Relaxed structures from a DFT study of MgCp2 adsorbed on bare RuAl(110)

They can include metastable forms and reference structures, such as a clean host or a free molecule. Learned potentials proposed many of the starting structures, and made any amorphous part.

A slab (Al32C10H10MgRu32), relaxed in r2SCAN+rVV10 with the first 32 atoms held:
85
Lattice="11.9071 0 0 -5.9535 8.4196 0 0 0 27" pbc="T T F"
Al 1.488 0 5
Al 4.465 0 5
Al 7.442 0 5
Al 10.419 0 5
Ru 0 2.105 5
Ru 2.977 2.105 5
Ru 5.954 2.105 5
Ru 8.93 2.105 5
Al -1.488 4.21 5
Al 1.488 4.21 5
Al 4.465 4.21 5
Al 7.442 4.21 5
Ru -2.977 6.315 5
Ru 0 6.315 5
Ru 2.977 6.315 5
Ru 5.954 6.315 5
Ru 0 0 7.105
Ru 2.977 0 7.105
Ru 5.954 0 7.105
Ru 8.93 0 7.105
Al -1.488 2.105 7.105
Al 1.488 2.105 7.105
Al 4.465 2.105 7.105
Al 7.442 2.105 7.105
Ru -2.977 4.21 7.105
Ru 0 4.21 7.105
Ru 2.977 4.21 7.105
Ru 5.954 4.21 7.105
Al -4.465 6.315 7.105
Al -1.488 6.315 7.105
Al 1.488 6.315 7.105
Al 4.465 6.315 7.105
Ru 0.007 2.114 9.186
Ru 2.964 2.109 9.175
Ru 5.929 2.106 9.158
Ru 8.952 2.107 9.176
Al -1.498 4.225 9.213
Al 1.495 4.216 9.187
Al 4.464 4.217 9.216
Al 7.452 4.223 9.223
Ru -2.978 6.313 9.198
Ru 0.005 6.32 9.207
Ru 2.975 6.315 9.197
Ru 5.954 6.301 9.211
Al -4.463 8.416 9.214
Al -1.48 8.412 9.186
Al 1.498 8.408 9.225
Al 4.452 8.409 9.174
Al 7.423 2.097 11.053
Al 4.423 2.129 11.226
Al -1.465 2.141 11.255
Al 1.484 2.051 11.28
Ru 0.033 4.21 11.274
Ru 2.944 4.199 11.303
Al -4.458 6.344 11.271
Al -1.479 6.289 11.289
Al 1.502 6.338 11.27
Al 4.452 6.27 11.295
Ru -2.914 8.41 11.309
Ru 5.883 8.409 11.278
Ru 5.961 0.03 11.37
Ru 8.974 0.016 11.4
Ru 5.99 4.182 11.369
Ru 8.926 4.205 11.392
C 7.069 1.341 13.09
C 7.086 2.822 13.099
H 6.123 0.779 13.305
H 6.154 3.408 13.3
C 8.386 0.904 13.516
C 8.412 3.225 13.519
Mg -4.511 8.401 13.525
C 9.162 2.055 13.783
H 8.669 4.22 13.875
H 2.656 8.327 13.887
H 10.171 2.039 14.176
H 6.714 6.146 15.458
H -2.657 7.047 15.518
C -4.884 7.181 15.484
C -3.55 7.655 15.515
C -5.749 8.305 15.506
H 5.078 8.271 15.51
C 2.365 0.655 15.557
C 1.006 1.055 15.553
H 3.22 1.313 15.598
H 0.648 2.074 15.596

A slab (Al32C10H10MgRu32), relaxed in r2SCAN+rVV10 with the first 32 atoms held:
85
Lattice="11.9071 0 0 -5.9535 8.4196 0 0 0 27" pbc="T T F"
Al 1.488 0 5
Al 4.465 0 5
Al 7.442 0 5
Al 10.419 0 5
Ru 0 2.105 5
Ru 2.977 2.105 5
Ru 5.954 2.105 5
Ru 8.93 2.105 5
Al -1.488 4.21 5
Al 1.488 4.21 5
Al 4.465 4.21 5
Al 7.442 4.21 5
Ru -2.977 6.315 5
Ru 0 6.315 5
Ru 2.977 6.315 5
Ru 5.954 6.315 5
Ru 0 0 7.105
Ru 2.977 0 7.105
Ru 5.954 0 7.105
Ru 8.93 0 7.105
Al -1.488 2.105 7.105
Al 1.488 2.105 7.105
Al 4.465 2.105 7.105
Al 7.442 2.105 7.105
Ru -2.977 4.21 7.105
Ru 0 4.21 7.105
Ru 2.977 4.21 7.105
Ru 5.954 4.21 7.105
Al -4.465 6.315 7.105
Al -1.488 6.315 7.105
Al 1.488 6.315 7.105
Al 4.465 6.315 7.105
Al 1.489 0.001 9.18
Al 4.465 0.001 9.16
Al 7.442 0.001 9.18
Al 10.42 0 9.161
Ru -0.01 2.115 9.187
Ru 2.984 2.119 9.191
Ru 5.946 2.118 9.193
Ru 8.942 2.115 9.185
Al 1.498 4.211 9.227
Al 7.433 4.21 9.227
Ru -2.966 6.305 9.186
Ru -0.012 6.305 9.184
Ru 2.984 6.303 9.192
Ru 5.946 6.301 9.19
Al -1.488 4.21 9.259
Al 4.465 4.21 9.26
Al 1.492 2.012 11.207
Al 7.452 2.012 11.206
Al -4.467 6.409 11.204
Al 1.477 6.41 11.203
Ru 8.996 0.004 11.26
Ru 11.843 0.014 11.262
Al -1.495 2.214 11.317
Al 4.459 2.188 11.271
Al -1.482 6.205 11.317
Al 4.471 6.237 11.267
Ru -2.91 8.407 11.262
Ru -0.068 8.418 11.26
Ru 0.122 4.204 11.382
Ru 8.808 4.215 11.383
Ru 2.867 4.218 11.494
Ru 6.063 4.207 11.494
H 0.376 4.229 13.235
H 8.552 4.221 13.237
C 1.536 4.238 13.375
C 7.393 4.223 13.376
Mg 4.464 4.227 13.686
H 7.135 2.044 13.914
H 1.798 2.059 13.911
H 1.771 6.422 13.898
H 7.153 6.407 13.897
C 2.039 3.091 14.129
C 6.894 3.076 14.133
C 2.022 5.394 14.125
C 6.901 5.379 14.123
C 2.761 3.534 15.233
C 6.17 3.518 15.235
C 2.751 4.967 15.229
C 6.174 4.952 15.228
H 3.214 2.9 15.982
H 5.715 2.885 15.983
H 3.201 5.61 15.972
H 5.725 5.595 15.972

A slab (Al32C10H10MgRu32), relaxed in r2SCAN+rVV10 with the first 32 atoms held:
85
Lattice="11.9071 0 0 -5.9535 8.4196 0 0 0 27" pbc="T T F"
Al 1.488 0 5
Al 4.465 0 5
Al 7.442 0 5
Al 10.419 0 5
Ru 0 2.105 5
Ru 2.977 2.105 5
Ru 5.954 2.105 5
Ru 8.93 2.105 5
Al -1.488 4.21 5
Al 1.488 4.21 5
Al 4.465 4.21 5
Al 7.442 4.21 5
Ru -2.977 6.315 5
Ru 0 6.315 5
Ru 2.977 6.315 5
Ru 5.954 6.315 5
Ru 0 0 7.105
Ru 2.977 0 7.105
Ru 5.954 0 7.105
Ru 8.93 0 7.105
Al -1.488 2.105 7.105
Al 1.488 2.105 7.105
Al 4.465 2.105 7.105
Al 7.442 2.105 7.105
Ru -2.977 4.21 7.105
Ru 0 4.21 7.105
Ru 2.977 4.21 7.105
Ru 5.954 4.21 7.105
Al -4.465 6.315 7.105
Al -1.488 6.315 7.105
Al 1.488 6.315 7.105
Al 4.465 6.315 7.105
Al 7.433 0.01 9.156
Al 10.437 0.011 9.188
Ru 0.007 2.122 9.181
Ru 2.972 2.094 9.19
Ru 5.943 2.116 9.215
Ru 8.937 2.121 9.168
Al -1.492 4.219 9.191
Al 1.511 4.215 9.176
Al 7.425 4.211 9.233
Ru -2.973 6.311 9.188
Ru 0.006 6.312 9.197
Ru 2.975 6.318 9.204
Ru 5.935 6.293 9.226
Al -4.48 8.409 9.179
Al -1.485 8.411 9.179
Al 4.443 4.206 9.26
Al -1.476 2.134 11.243
Al 4.434 2.068 11.234
Al 7.48 2.118 11.242
Ru 0.016 0.034 11.31
Ru 8.91 0.038 11.26
Al 1.502 2.095 11.271
Ru -2.941 4.223 11.309
Ru 0.044 4.217 11.254
Al -1.467 6.3 11.299
Al 1.525 6.324 11.317
Al 4.441 6.349 11.282
Al 7.434 6.297 11.264
Ru -2.985 8.378 11.265
Ru 0.024 8.39 11.265
Ru 2.984 4.198 11.472
Ru 5.94 4.178 11.491
C 5.209 2.937 13.333
C 3.77 3.363 13.366
C 3.78 4.806 13.42
C 5.215 5.22 13.425
Mg 10.099 0.363 13.59
H 5.51 1.927 13.595
C 6.048 4.07 13.605
H 5.531 6.206 13.744
H 3.05 2.771 13.92
H 7.033 4.049 14.049
H 3.052 5.364 13.999
H 0.249 2.238 14.88
C -0.481 1.501 15.182
H -5.252 8.03 15.187
C 11.66 0.11 15.33
C 10.069 1.753 15.485
H 9.586 2.719 15.468
C 4.489 7.922 15.731
C 9.457 0.519 15.825
H 4.345 6.876 15.962
H 8.43 0.38 16.13

The free adsorbate (C10H10Mg), relaxed in r2SCAN+rVV10:
21
C10H10Mg
Mg 0 0 0.01
C 1.979 0.014 -1.206
C 1.979 -1.149 -0.395
C 1.991 -0.736 0.962
C 1.997 0.682 0.989
C 1.99 1.145 -0.351
H 1.983 0.034 -2.286
H 1.984 -2.169 -0.748
H 2.006 -1.387 1.824
H 2.019 1.299 1.874
H 2.004 2.178 -0.666
C -1.998 -0.672 0.995
C -1.991 0.746 0.954
C -1.979 1.145 -0.407
C -1.978 -0.026 -1.206
C -1.99 -1.149 -0.34
H -2.02 -1.28 1.887
H -2.007 1.406 1.809
H -1.984 2.162 -0.77
H -1.982 -0.057 -2.286
H -2.004 -2.185 -0.644

A slab (Al32C10H10MgRu32), relaxed in rev-vdW-DF2 with the first 32 atoms held:
85
Lattice="11.9714 0 0 -5.9857 8.465 0 0 0 27.1458" pbc="T T F"
Al 1.496 0 5.027
Al 4.489 0 5.027
Al 7.482 0 5.027
Al 10.475 0 5.027
Ru 0 2.116 5.027
Ru 2.993 2.116 5.027
Ru 5.986 2.116 5.027
Ru 8.978 2.116 5.027
Al -1.496 4.233 5.027
Al 1.496 4.233 5.027
Al 4.489 4.233 5.027
Al 7.482 4.233 5.027
Ru -2.993 6.349 5.027
Ru 0 6.349 5.027
Ru 2.993 6.349 5.027
Ru 5.986 6.349 5.027
Ru 0 0 7.143
Ru 2.993 0 7.143
Ru 5.986 0 7.143
Ru 8.978 0 7.143
Al -1.496 2.116 7.143
Al 1.496 2.116 7.143
Al 4.489 2.116 7.143
Al 7.482 2.116 7.143
Ru -2.993 4.233 7.143
Ru 0 4.233 7.143
Ru 2.993 4.233 7.143
Ru 5.986 4.233 7.143
Al -4.489 6.349 7.143
Al -1.496 6.349 7.143
Al 1.496 6.349 7.143
Al 4.489 6.349 7.143
Al 1.496 0.001 9.225
Al 4.489 0 9.198
Al 7.482 0.001 9.225
Al 10.476 0.001 9.198
Ru -0.01 2.129 9.234
Ru 3.001 2.132 9.239
Ru 5.977 2.131 9.241
Ru 8.99 2.129 9.232
Ru -2.983 6.337 9.234
Ru -0.011 6.337 9.232
Ru 3.001 6.335 9.241
Ru 5.978 6.334 9.239
Al -1.496 4.233 9.308
Al 1.51 4.234 9.271
Al 4.489 4.233 9.314
Al 7.469 4.232 9.272
Ru 9.058 0.004 11.3
Ru 11.894 0.015 11.303
Al 1.501 2.012 11.283
Al 7.491 2.011 11.282
Al 4.483 2.202 11.347
Al 4.495 6.265 11.347
Al -4.494 6.454 11.283
Al 1.488 6.455 11.282
Ru -2.915 8.451 11.303
Ru -0.08 8.462 11.3
Al -1.503 2.232 11.398
Ru 0.125 4.228 11.423
Ru 8.853 4.239 11.423
Al -1.49 6.235 11.398
Ru 2.876 4.239 11.551
Ru 6.103 4.228 11.551
H 0.39 4.236 13.299
H 8.589 4.233 13.299
C 1.553 4.242 13.445
C 7.425 4.229 13.445
Mg 4.489 4.236 13.745
H 1.806 2.049 13.977
H 7.184 2.035 13.976
H 1.792 6.436 13.977
H 7.175 6.422 13.978
C 2.052 3.088 14.199
C 6.935 3.073 14.2
C 2.042 5.399 14.201
C 6.928 5.384 14.2
C 2.776 3.527 15.31
C 6.208 3.507 15.31
C 6.204 4.945 15.31
C 2.77 4.965 15.31
H 3.228 2.885 16.063
H 5.756 2.862 16.061
H 3.221 5.609 16.062
H 5.752 5.587 16.064

A slab (Al32C10H10MgRu32), relaxed in vdW-DF2 with the first 32 atoms held:
85
Lattice="12.2309 0 0 -6.1155 8.6486 0 0 0 27.7344" pbc="T T F"
Al 1.528 0 5.136
Al 4.586 0 5.136
Al 7.644 0 5.136
Al 10.702 0 5.136
Ru 0 2.162 5.136
Ru 3.058 2.162 5.136
Ru 6.116 2.162 5.136
Ru 9.173 2.162 5.136
Al -1.529 4.324 5.136
Al 1.529 4.324 5.136
Al 4.586 4.324 5.136
Al 7.644 4.324 5.136
Ru -3.058 6.487 5.136
Ru 0 6.487 5.136
Ru 3.058 6.487 5.136
Ru 6.116 6.487 5.136
Ru 0 0 7.298
Ru 3.058 0 7.298
Ru 6.116 0 7.298
Ru 9.173 0 7.298
Al -1.528 2.162 7.298
Al 1.529 2.162 7.298
Al 4.586 2.162 7.298
Al 7.644 2.162 7.298
Ru -3.058 4.324 7.298
Ru 0 4.324 7.298
Ru 3.058 4.324 7.298
Ru 6.116 4.324 7.298
Al -4.586 6.487 7.298
Al -1.528 6.487 7.298
Al 1.529 6.487 7.298
Al 4.586 6.487 7.298
Al 4.582 0 9.407
Al 7.65 0.005 9.43
Al 10.698 0 9.408
Ru -0.004 2.167 9.42
Ru 3.067 2.184 9.444
Ru 9.177 2.177 9.426
Al 7.607 4.323 9.449
Ru -3.055 6.473 9.424
Ru -0.003 6.482 9.421
Ru 3.066 6.463 9.447
Ru 6.106 6.471 9.449
Al -4.583 8.644 9.427
Ru 6.105 2.175 9.452
Al -1.504 4.325 9.451
Al 1.545 4.325 9.466
Al 4.59 4.323 9.542
Al 1.528 2.046 11.515
Ru 9.15 4.328 11.521
Al 1.517 6.604 11.527
Ru 6.052 0.022 11.553
Ru 9.239 0.01 11.565
Al 7.659 2.093 11.561
Al -1.51 2.226 11.611
Al 4.554 2.258 11.616
Ru 0.082 4.325 11.615
Al -1.502 6.424 11.614
Al 4.565 6.387 11.604
Al -4.584 6.548 11.553
Ru -2.998 8.625 11.563
Ru 6.057 8.637 11.556
Ru 6.205 4.319 11.8
Ru 2.894 4.318 11.872
H 0.456 4.377 13.633
H 8.078 4.245 13.761
C 1.53 4.251 13.926
Mg 4.487 4.397 14.143
C 7.152 4.326 14.32
H 1.511 2.034 14.4
H 1.911 6.399 14.56
C 1.812 3.03 14.692
H 7.013 6.54 14.682
C 2.047 5.347 14.765
H 6.756 2.179 14.859
C 6.719 5.541 14.964
C 6.578 3.225 15.056
C 2.475 3.364 15.859
C 2.615 4.802 15.912
C 5.882 5.196 16.035
C 5.798 3.756 16.097
H 2.823 2.671 16.61
H 3.055 5.36 16.724
H 5.41 5.887 16.716
H 5.255 3.186 16.835

A slab (Al32C10H10MgRu32), relaxed in rev-vdW-DF2 with the first 32 atoms held:
85
Lattice="11.9714 0 0 -5.9857 8.465 0 0 0 27.1458" pbc="T T F"
Al 1.496 0 5.027
Al 4.489 0 5.027
Al 7.482 0 5.027
Al 10.475 0 5.027
Ru 0 2.116 5.027
Ru 2.993 2.116 5.027
Ru 5.986 2.116 5.027
Ru 8.978 2.116 5.027
Al -1.496 4.233 5.027
Al 1.496 4.233 5.027
Al 4.489 4.233 5.027
Al 7.482 4.233 5.027
Ru -2.993 6.349 5.027
Ru 0 6.349 5.027
Ru 2.993 6.349 5.027
Ru 5.986 6.349 5.027
Ru 0 0 7.143
Ru 2.993 0 7.143
Ru 5.986 0 7.143
Ru 8.978 0 7.143
Al -1.496 2.116 7.143
Al 1.496 2.116 7.143
Al 4.489 2.116 7.143
Al 7.482 2.116 7.143
Ru -2.993 4.233 7.143
Ru 0 4.233 7.143
Ru 2.993 4.233 7.143
Ru 5.986 4.233 7.143
Al -4.489 6.349 7.143
Al -1.496 6.349 7.143
Al 1.496 6.349 7.143
Al 4.489 6.349 7.143
Al 7.481 0.01 9.204
Al 10.488 0.012 9.234
Ru 0.007 2.137 9.229
Ru 2.986 2.106 9.238
Ru 8.985 2.135 9.215
Al -1.498 4.243 9.231
Al 1.524 4.238 9.23
Ru -2.991 6.343 9.238
Ru 0.006 6.346 9.247
Ru 2.991 6.349 9.247
Al -4.506 8.456 9.218
Al -1.494 8.455 9.222
Ru 5.976 2.129 9.264
Al 4.467 4.227 9.308
Al 7.459 4.233 9.278
Ru 5.97 6.324 9.273
Ru 0.017 0.036 11.348
Ru 8.965 0.035 11.316
Al -1.484 2.15 11.319
Al 4.458 2.065 11.296
Al 7.522 2.13 11.322
Ru -2.957 4.252 11.343
Ru 0.033 4.251 11.301
Al 4.471 6.388 11.34
Ru -3.013 8.426 11.304
Ru 0.029 8.432 11.303
Al 1.505 2.12 11.359
Al -1.481 6.348 11.386
Al 7.465 6.331 11.353
Al 1.544 6.353 11.403
Ru 3.008 4.222 11.516
Ru 5.965 4.197 11.551
C 5.211 2.944 13.403
C 3.769 3.371 13.434
C 3.777 4.816 13.49
C 5.216 5.232 13.494
Mg 10.267 0.322 13.641
H 5.515 1.925 13.664
C 6.054 4.081 13.675
H 5.533 6.224 13.819
H 3.041 2.77 13.983
H 7.043 4.059 14.132
H 3.044 5.378 14.074
H 0.425 1.993 15.124
C -0.428 1.359 15.357
H 9.844 2.815 15.395
C 10.198 1.791 15.498
H -5.482 7.797 15.553
C 5.596 8.417 15.569
C 9.399 0.653 15.799
C 4.269 7.979 15.845
H 8.327 0.652 15.985
H 3.967 6.962 16.088

A slab (Al32C10H10MgRu32), relaxed in vdW-DF2 with the first 32 atoms held:
85
Lattice="12.2309 0 0 -6.1155 8.6486 0 0 0 27.7344" pbc="T T F"
Al 1.528 0 5.136
Al 4.586 0 5.136
Al 7.644 0 5.136
Al 10.702 0 5.136
Ru 0 2.162 5.136
Ru 3.058 2.162 5.136
Ru 6.116 2.162 5.136
Ru 9.173 2.162 5.136
Al -1.529 4.324 5.136
Al 1.529 4.324 5.136
Al 4.586 4.324 5.136
Al 7.644 4.324 5.136
Ru -3.058 6.487 5.136
Ru 0 6.487 5.136
Ru 3.058 6.487 5.136
Ru 6.116 6.487 5.136
Ru 0 0 7.298
Ru 3.058 0 7.298
Ru 6.116 0 7.298
Ru 9.173 0 7.298
Al -1.528 2.162 7.298
Al 1.529 2.162 7.298
Al 4.586 2.162 7.298
Al 7.644 2.162 7.298
Ru -3.058 4.324 7.298
Ru 0 4.324 7.298
Ru 3.058 4.324 7.298
Ru 6.116 4.324 7.298
Al -4.586 6.487 7.298
Al -1.528 6.487 7.298
Al 1.529 6.487 7.298
Al 4.586 6.487 7.298
Al 1.527 0 9.412
Al 4.585 0.001 9.416
Al 7.647 0.001 9.409
Al 10.704 0.001 9.444
Ru -0.002 2.175 9.437
Ru 3.055 2.173 9.434
Ru 6.118 2.175 9.435
Ru 9.176 2.175 9.436
Al -1.529 4.33 9.428
Al 1.542 4.327 9.444
Al 7.632 4.326 9.445
Ru -3.056 6.482 9.442
Ru -0.002 6.484 9.441
Ru 3.053 6.469 9.441
Ru 6.12 6.468 9.442
Al 4.586 4.328 9.515
Al 4.586 2.112 11.542
Al 4.584 6.553 11.535
Ru 0.013 8.628 11.55
Ru 0.04 0.016 11.599
Ru 9.14 0.018 11.596
Al -1.529 2.163 11.599
Al 1.54 2.174 11.594
Al 7.635 2.174 11.597
Ru 0.009 4.323 11.57
Ru 9.163 4.327 11.574
Al -1.524 6.47 11.625
Al 1.544 6.477 11.618
Al 7.627 6.469 11.611
Ru -3.07 8.624 11.56
Ru 3.078 4.324 11.727
Ru 6.087 4.318 11.736
Mg 10.687 0.09 13.902
C 5.314 4.333 14.031
C 3.837 4.356 14.031
H 5.907 5.217 14.233
H 3.269 5.258 14.223
C 5.7 3.029 14.487
C 3.409 3.067 14.487
C 4.542 2.257 14.724
H 6.717 2.708 14.658
H 2.382 2.781 14.658
H 4.525 1.224 15.039
H 0.66 1.113 15.83
C -0.326 0.673 15.876
C 10.67 1.384 15.911
H -1.677 2.457 15.892
C 5.499 7.924 15.944
C 9.614 0.428 16.001
H 6.227 7.126 15.97
C 4.083 7.772 16.022
H 8.56 0.649 16.072
H 3.55 6.838 16.123
